Relaxed structures from a DFT study of Ni(PF3)3 adsorbed on Ni/Si-terminated NiSi(010) (axes b < a < c)

They can include metastable forms and reference structures, such as a clean host or a free molecule. Learned potentials proposed many of the starting structures, and made any amorphous part.

A slab (F9Ni61P3Si60), relaxed in rev-vdW-DF2 with the first 48 atoms held:
133
Lattice="15.2252 0 0 -4.7476 11.3801 0 0 0 25" pbc="T T F"
Ni 6.304 1.151 6
Ni 13.917 1.151 6
Ni 0.941 2.584 6
Ni 8.554 2.584 6
Si 3.21 2.788 6
Si 10.822 2.788 6
Si -1.292 3.429 6
Si 6.32 3.429 6
Ni 2.184 4.944 6
Ni 9.797 4.944 6
Ni 4.434 6.378 6
Ni 12.046 6.378 6
Si -0.91 6.582 6
Si 6.702 6.582 6
Si 2.2 7.222 6
Si 9.813 7.222 6
Ni -1.936 8.738 6
Ni 5.677 8.738 6
Ni 0.314 10.171 6
Ni 7.926 10.171 6
Si 2.582 10.375 6
Si 10.195 10.375 6
Si -1.92 11.015 6
Si 5.693 11.015 6
Si 4.785 0.365 7.682
Si 12.397 0.365 7.682
Si 0.283 1.005 7.682
Si 7.895 1.005 7.682
Ni 2.552 1.209 7.682
Ni 10.164 1.209 7.682
Ni 4.801 2.643 7.682
Ni 12.414 2.643 7.682
Si 0.665 4.158 7.682
Si 8.277 4.158 7.682
Si 3.775 4.798 7.682
Si 11.388 4.798 7.682
Ni -1.569 5.003 7.682
Ni 6.044 5.003 7.682
Ni 0.681 6.436 7.682
Ni 8.294 6.436 7.682
Si 4.157 7.952 7.682
Si 11.77 7.952 7.682
Si -0.345 8.592 7.682
Si 7.268 8.592 7.682
Ni 1.924 8.796 7.682
Ni 9.537 8.796 7.682
Ni -3.439 10.229 7.682
Ni 4.174 10.229 7.682
Ni 13.939 1.115 9.349
Si 10.763 2.846 9.284
Si -1.23 3.391 9.291
Si -0.968 6.623 9.298
Si 2.247 7.169 9.294
Si 2.517 10.421 9.279
Si 5.759 10.945 9.274
Ni 6.261 1.175 9.364
Ni 0.972 2.554 9.36
Ni 8.505 2.605 9.366
Si 3.249 2.755 9.407
Si 6.275 3.453 9.399
Ni 2.207 4.902 9.37
Ni 9.755 4.961 9.389
Ni 4.459 6.342 9.359
Ni 11.998 6.396 9.38
Si 6.739 6.536 9.409
Si 9.761 7.235 9.402
Ni 5.705 8.678 9.375
Ni -1.973 8.758 9.36
Ni 7.952 10.124 9.362
Ni 0.267 10.189 9.357
Si 10.214 10.342 9.388
Si -1.957 11.035 9.384
Ni 10.18 1.186 10.824
Ni 12.421 2.645 10.836
Ni 4.159 10.232 10.839
Ni -1.557 4.991 10.905
Ni 0.663 6.45 10.883
Ni 1.929 8.79 10.872
Si 12.363 0.38 10.973
Si 7.918 0.951 10.964
Si 0.626 4.176 10.99
Si 11.406 4.756 11.014
Si 4.106 7.96 10.98
Si -0.327 8.572 10.992
Si 4.813 0.377 11.1
Si 0.276 1.043 11.09
Ni 2.565 1.177 11.129
Si 8.281 4.139 11.121
Si 3.794 4.837 11.104
Ni 6.065 4.991 11.133
Si 11.778 7.975 11.094
Si 7.261 8.602 11.12
Ni 9.538 8.763 11.145
Ni -3.474 10.253 11.128
Ni 4.784 2.665 11.184
Ni 8.262 6.427 11.199
Ni 8.667 2.401 12.511
Ni 2.052 5.029 12.535
Ni 12.126 6.285 12.527
Ni 5.51 8.83 12.526
Ni 6.403 1.022 12.585
Ni 13.769 1.239 12.554
Ni 0.808 2.646 12.595
Si 10.944 2.716 12.581
Ni 4.298 6.463 12.607
Si -0.817 6.573 12.648
Si 2.151 7.331 12.649
Ni -1.869 8.626 12.593
Ni 0.424 10.063 12.55
Ni 7.768 10.255 12.585
Si 10.01 10.543 12.643
Si 5.614 11.133 12.632
Si 3.029 2.944 12.655
Si 6.516 3.3 12.744
Si -1.326 3.521 12.666
Ni 9.868 4.776 12.66
Si 9.978 7.072 12.703
Si 2.719 10.341 12.659
Si -1.742 10.866 12.671
Si 6.55 6.75 12.764
Ni 8.381 6.161 14.171
F 4.824 4.647 14.697
P 6.452 4.705 14.786
F 7.753 9.202 15.108
P 9.649 4.834 15.315
F 11.212 5.064 15.416
F 9.597 3.262 15.463
P 8.461 7.83 15.466
F 6.755 3.456 15.746
F 9.895 8.41 15.799
F 6.295 5.707 16.066
F 9.354 5.127 16.852
F 7.937 7.718 16.94

A slab (F9Ni61P3Si60), relaxed in rev-vdW-DF2 with the first 48 atoms held:
133
Lattice="15.2252 0 0 -4.7476 11.3801 0 0 0 25" pbc="T T F"
Ni 6.304 1.151 6
Ni 13.917 1.151 6
Ni 0.941 2.584 6
Ni 8.554 2.584 6
Si 3.21 2.788 6
Si 10.822 2.788 6
Si -1.292 3.429 6
Si 6.32 3.429 6
Ni 2.184 4.944 6
Ni 9.797 4.944 6
Ni 4.434 6.378 6
Ni 12.046 6.378 6
Si -0.91 6.582 6
Si 6.702 6.582 6
Si 2.2 7.222 6
Si 9.813 7.222 6
Ni -1.936 8.738 6
Ni 5.677 8.738 6
Ni 0.314 10.171 6
Ni 7.926 10.171 6
Si 2.582 10.375 6
Si 10.195 10.375 6
Si -1.92 11.015 6
Si 5.693 11.015 6
Si 4.785 0.365 7.682
Si 12.397 0.365 7.682
Si 0.283 1.005 7.682
Si 7.895 1.005 7.682
Ni 2.552 1.209 7.682
Ni 10.164 1.209 7.682
Ni 4.801 2.643 7.682
Ni 12.414 2.643 7.682
Si 0.665 4.158 7.682
Si 8.277 4.158 7.682
Si 3.775 4.798 7.682
Si 11.388 4.798 7.682
Ni -1.569 5.003 7.682
Ni 6.044 5.003 7.682
Ni 0.681 6.436 7.682
Ni 8.294 6.436 7.682
Si 4.157 7.952 7.682
Si 11.77 7.952 7.682
Si -0.345 8.592 7.682
Si 7.268 8.592 7.682
Ni 1.924 8.796 7.682
Ni 9.537 8.796 7.682
Ni -3.439 10.229 7.682
Ni 4.174 10.229 7.682
Si 10.723 2.885 9.231
Si -1.185 3.312 9.218
Si -1.023 6.691 9.216
Si 2.314 7.117 9.22
Si 2.466 10.484 9.218
Si 5.812 10.912 9.224
Ni 13.963 1.052 9.376
Ni 6.224 1.201 9.379
Ni 0.983 2.504 9.396
Ni 8.47 2.634 9.372
Si 3.259 2.706 9.434
Si 6.239 3.481 9.43
Ni 2.232 4.858 9.367
Ni 9.726 4.985 9.385
Ni 4.489 6.309 9.392
Ni 11.958 6.42 9.364
Si 6.765 6.512 9.436
Si 9.73 7.272 9.439
Ni 5.74 8.655 9.397
Ni -2.02 8.785 9.393
Ni 7.98 10.101 9.372
Ni 0.216 10.22 9.378
Si 10.256 10.288 9.427
Si -2.017 11.068 9.439
Ni 10.182 1.192 10.681
Ni 12.411 2.634 10.709
Ni -1.557 4.988 10.657
Ni 0.665 6.45 10.68
Ni 1.933 8.785 10.677
Ni 4.155 10.253 10.68
Si 7.932 0.951 10.931
Si 0.594 4.196 10.934
Si 11.432 4.733 10.937
Si 4.079 7.997 10.931
Si -0.308 8.52 10.937
Si 12.332 0.371 10.974
Si 4.853 0.355 11.183
Si 0.205 1.064 11.216
Si 8.343 4.138 11.192
Si 3.734 4.856 11.184
Ni 6.05 4.939 11.248
Si 11.841 7.914 11.191
Si 7.265 8.748 11.238
Ni 2.536 1.145 11.257
Ni 4.729 2.651 11.252
Ni 8.233 6.453 11.26
Ni 9.564 8.734 11.263
Ni -3.519 10.229 11.269
Ni 5.346 8.999 12.543
Ni 0.588 9.879 12.542
Ni 6.508 0.88 12.625
Ni 8.831 2.276 12.561
Si 11.142 2.634 12.627
Ni 0.635 2.77 12.62
Si -1.485 3.77 12.617
Ni 10.004 4.673 12.625
Ni 1.854 5.199 12.557
Ni 12.336 6.066 12.557
Ni 4.132 6.559 12.612
Si 6.345 6.859 12.598
Si 2.007 7.543 12.638
Ni -1.724 8.44 12.634
Si 2.906 10.218 12.64
Si -1.626 10.676 12.615
Si 5.43 11.348 12.641
Ni 13.514 1.44 12.677
Si 2.858 3.045 12.667
Si 6.606 3.117 12.673
Si -0.565 6.402 12.652
Si 10.106 6.911 12.683
Si 9.836 10.624 12.683
Ni 7.575 10.425 12.782
Ni 9.076 11.182 14.785
F 7.873 8.191 15.175
F 1.702 0.286 15.305
F -3.63 9.343 15.426
P 7.783 9.72 15.589
P -4.3 10.759 15.635
F 11.775 2.186 15.699
F 6.216 9.86 15.741
P 13.224 1.56 15.794
F -1.146 2.89 15.79
F 8.079 9.488 17.133
F -4.178 10.813 17.207
F 13.223 1.362 17.369

A slab (F9Ni61P3Si60), relaxed in rev-vdW-DF2 with the first 48 atoms held:
133
Lattice="15.2252 0 0 -4.7476 11.3801 0 0 0 25" pbc="T T F"
Ni 6.304 1.151 6
Ni 13.917 1.151 6
Ni 0.941 2.584 6
Ni 8.554 2.584 6
Si 3.21 2.788 6
Si 10.822 2.788 6
Si -1.292 3.429 6
Si 6.32 3.429 6
Ni 2.184 4.944 6
Ni 9.797 4.944 6
Ni 4.434 6.378 6
Ni 12.046 6.378 6
Si -0.91 6.582 6
Si 6.702 6.582 6
Si 2.2 7.222 6
Si 9.813 7.222 6
Ni -1.936 8.738 6
Ni 5.677 8.738 6
Ni 0.314 10.171 6
Ni 7.926 10.171 6
Si 2.582 10.375 6
Si 10.195 10.375 6
Si -1.92 11.015 6
Si 5.693 11.015 6
Si 4.785 0.365 7.682
Si 12.397 0.365 7.682
Si 0.283 1.005 7.682
Si 7.895 1.005 7.682
Ni 2.552 1.209 7.682
Ni 10.164 1.209 7.682
Ni 4.801 2.643 7.682
Ni 12.414 2.643 7.682
Si 0.665 4.158 7.682
Si 8.277 4.158 7.682
Si 3.775 4.798 7.682
Si 11.388 4.798 7.682
Ni -1.569 5.003 7.682
Ni 6.044 5.003 7.682
Ni 0.681 6.436 7.682
Ni 8.294 6.436 7.682
Si 4.157 7.952 7.682
Si 11.77 7.952 7.682
Si -0.345 8.592 7.682
Si 7.268 8.592 7.682
Ni 1.924 8.796 7.682
Ni 9.537 8.796 7.682
Ni -3.439 10.229 7.682
Ni 4.174 10.229 7.682
Si 3.172 2.833 9.314
Si 6.345 3.4 9.323
Si 6.657 6.604 9.314
Si 9.848 7.189 9.314
Si 10.158 10.403 9.312
Si -1.888 10.97 9.305
Ni 6.317 1.121 9.361
Ni 13.891 1.161 9.358
Ni 0.914 2.605 9.378
Ni 8.562 2.565 9.36
Si 10.831 2.766 9.371
Si -1.307 3.442 9.382
Ni 9.81 4.918 9.358
Ni 2.16 4.959 9.358
Ni 4.396 6.383 9.364
Ni 12.063 6.355 9.365
Si -0.89 6.55 9.391
Si 2.167 7.236 9.381
Ni -1.925 8.706 9.357
Ni 5.644 8.733 9.373
Ni 0.33 10.141 9.366
Ni 7.899 10.176 9.352
Si 2.596 10.333 9.387
Si 5.665 11.012 9.377
Ni 2.552 1.194 10.901
Ni 4.781 2.66 10.934
Ni 8.283 6.447 10.924
Ni 9.548 8.784 10.934
Ni -3.454 10.241 10.932
Si 4.746 0.385 10.995
Si 0.291 0.973 11.002
Si 8.262 4.182 11.005
Ni 6.039 4.998 10.955
Si 11.745 7.97 11.01
Si 7.29 8.581 11.008
Si 12.408 0.361 11.07
Si 7.908 1.017 11.067
Ni 10.18 1.18 11.09
Ni 12.388 2.644 11.085
Si 0.743 4.18 11.128
Si 3.77 4.793 11.05
Si 11.398 4.81 11.078
Ni -1.544 4.971 11.12
Ni 0.661 6.45 11.138
Si 4.175 7.911 11.123
Si -0.35 8.614 11.083
Ni 1.935 8.745 11.142
Ni 4.147 10.217 11.106
Ni 6.201 1.201 12.548
Ni 13.954 1.038 12.59
Ni 0.998 2.467 12.56
Ni 8.477 2.612 12.573
Si -1.152 3.275 12.631
Si 6.354 3.464 12.624
Ni 9.714 4.985 12.567
Ni 11.935 6.416 12.59
Si 6.766 6.613 12.64
Ni 5.729 8.66 12.587
Ni -2.041 8.804 12.568
Ni 7.98 10.089 12.573
Ni 0.199 10.221 12.583
Si 2.428 10.52 12.615
Si 3.27 2.709 12.659
Si 10.71 2.907 12.674
Ni 2.28 4.791 12.742
Ni 4.515 6.25 12.689
Si -1.066 6.728 12.658
Si 2.334 7.069 12.691
Si 9.797 7.275 12.67
Si 10.253 10.366 12.67
Si 5.829 10.907 12.675
Si -1.929 11.1 12.673
Ni 2.877 6.333 14.801
F 0.01 4.871 15.242
F 5.516 4.507 15.518
F 0.922 8.749 15.534
F 3.225 9.421 15.489
P 1.547 4.922 15.633
P 2.358 8.12 15.735
F 1.829 3.373 15.762
P 4.702 5.844 15.754
F 5.902 6.866 15.865
F 1.315 5.182 17.182
F 4.503 5.642 17.317
F 2.378 8.159 17.312

A slab (F9Ni61P3Si60), relaxed in rev-vdW-DF2 with the first 48 atoms held:
133
Lattice="15.2252 0 0 -4.7476 11.3801 0 0 0 25" pbc="T T F"
Ni 6.304 1.151 6
Ni 13.917 1.151 6
Ni 0.941 2.584 6
Ni 8.554 2.584 6
Si 3.21 2.788 6
Si 10.822 2.788 6
Si -1.292 3.429 6
Si 6.32 3.429 6
Ni 2.184 4.944 6
Ni 9.797 4.944 6
Ni 4.434 6.378 6
Ni 12.046 6.378 6
Si -0.91 6.582 6
Si 6.702 6.582 6
Si 2.2 7.222 6
Si 9.813 7.222 6
Ni -1.936 8.738 6
Ni 5.677 8.738 6
Ni 0.314 10.171 6
Ni 7.926 10.171 6
Si 2.582 10.375 6
Si 10.195 10.375 6
Si -1.92 11.015 6
Si 5.693 11.015 6
Si 4.785 0.365 7.682
Si 12.397 0.365 7.682
Si 0.283 1.005 7.682
Si 7.895 1.005 7.682
Ni 2.552 1.209 7.682
Ni 10.164 1.209 7.682
Ni 4.801 2.643 7.682
Ni 12.414 2.643 7.682
Si 0.665 4.158 7.682
Si 8.277 4.158 7.682
Si 3.775 4.798 7.682
Si 11.388 4.798 7.682
Ni -1.569 5.003 7.682
Ni 6.044 5.003 7.682
Ni 0.681 6.436 7.682
Ni 8.294 6.436 7.682
Si 4.157 7.952 7.682
Si 11.77 7.952 7.682
Si -0.345 8.592 7.682
Si 7.268 8.592 7.682
Ni 1.924 8.796 7.682
Ni 9.537 8.796 7.682
Ni -3.439 10.229 7.682
Ni 4.174 10.229 7.682
Si 3.098 2.891 9.221
Si 6.436 3.322 9.218
Si 6.587 6.692 9.221
Si 9.92 7.128 9.231
Si 10.071 10.473 9.218
Si -1.799 10.911 9.217
Ni 6.354 1.065 9.366
Ni 13.832 1.186 9.395
Ni 8.61 2.506 9.39
Ni 0.852 2.627 9.369
Si 10.883 2.699 9.437
Si -1.377 3.471 9.436
Ni 9.852 4.858 9.374
Ni 2.108 4.99 9.39
Ni 12.094 6.312 9.386
Ni 4.345 6.433 9.395
Si -0.853 6.5 9.432
Si 2.124 7.275 9.434
Ni -1.88 8.65 9.374
Ni 5.6 8.785 9.372
Ni 0.37 10.098 9.384
Ni 7.825 10.21 9.374
Si 2.646 10.295 9.439
Si 5.604 11.068 9.426
Ni 2.568 1.192 10.682
Ni 4.79 2.652 10.682
Ni 6.062 4.986 10.676
Ni 8.274 6.454 10.676
Ni 9.526 8.792 10.705
Ni -3.451 10.244 10.658
Si 4.722 0.397 10.936
Si 0.326 0.94 10.935
Si 8.207 4.192 10.928
Si 3.821 4.725 10.933
Si 11.696 7.995 10.934
Si 7.278 8.53 10.974
Si 12.463 0.294 11.216
Si 7.857 1.067 11.187
Si 0.725 4.125 11.187
Si 11.363 4.864 11.183
Ni 0.617 6.436 11.249
Si 4.314 7.957 11.239
Si -0.366 8.662 11.192
Ni 10.173 1.129 11.268
Ni 12.351 2.624 11.254
Ni -1.559 4.933 11.258
Ni 1.95 8.73 11.259
Ni 4.115 10.247 11.262
Ni 4.724 6.066 12.546
Ni -2.262 8.998 12.549
Ni 14.128 0.861 12.622
Ni 5.983 1.398 12.558
Ni 1.217 2.283 12.554
Si 3.544 2.611 12.642
Ni 8.248 2.767 12.623
Si 10.465 3.055 12.617
Si 6.118 3.739 12.64
Ni 2.391 4.653 12.621
Ni 9.461 5.2 12.552
Si 7.057 6.345 12.638
Ni 11.758 6.56 12.618
Si 2.507 6.883 12.602
Si 9.635 7.533 12.626
Si 10.555 10.212 12.618
Ni 0.026 10.357 12.629
Si -2.101 11.338 12.646
Si -1.009 3.099 12.671
Si -1.248 6.846 12.661
Ni 8.249 9.795 12.678
Si 2.253 10.63 12.679
Si 5.974 10.677 12.684
Ni 5.959 8.406 12.784
Ni 6.589 9.967 14.786
F 3.728 8.485 15.19
F 11.532 1.718 15.322
F 9.268 0.928 15.406
P 10.736 0.386 15.635
P 5.261 8.539 15.594
F 5.55 6.992 15.742
F 9.191 8.188 15.695
P 8.401 9.554 15.794
F 9.623 10.559 15.793
F 5.012 8.809 17.14
F 10.754 0.507 17.208
F 8.204 9.525 17.369
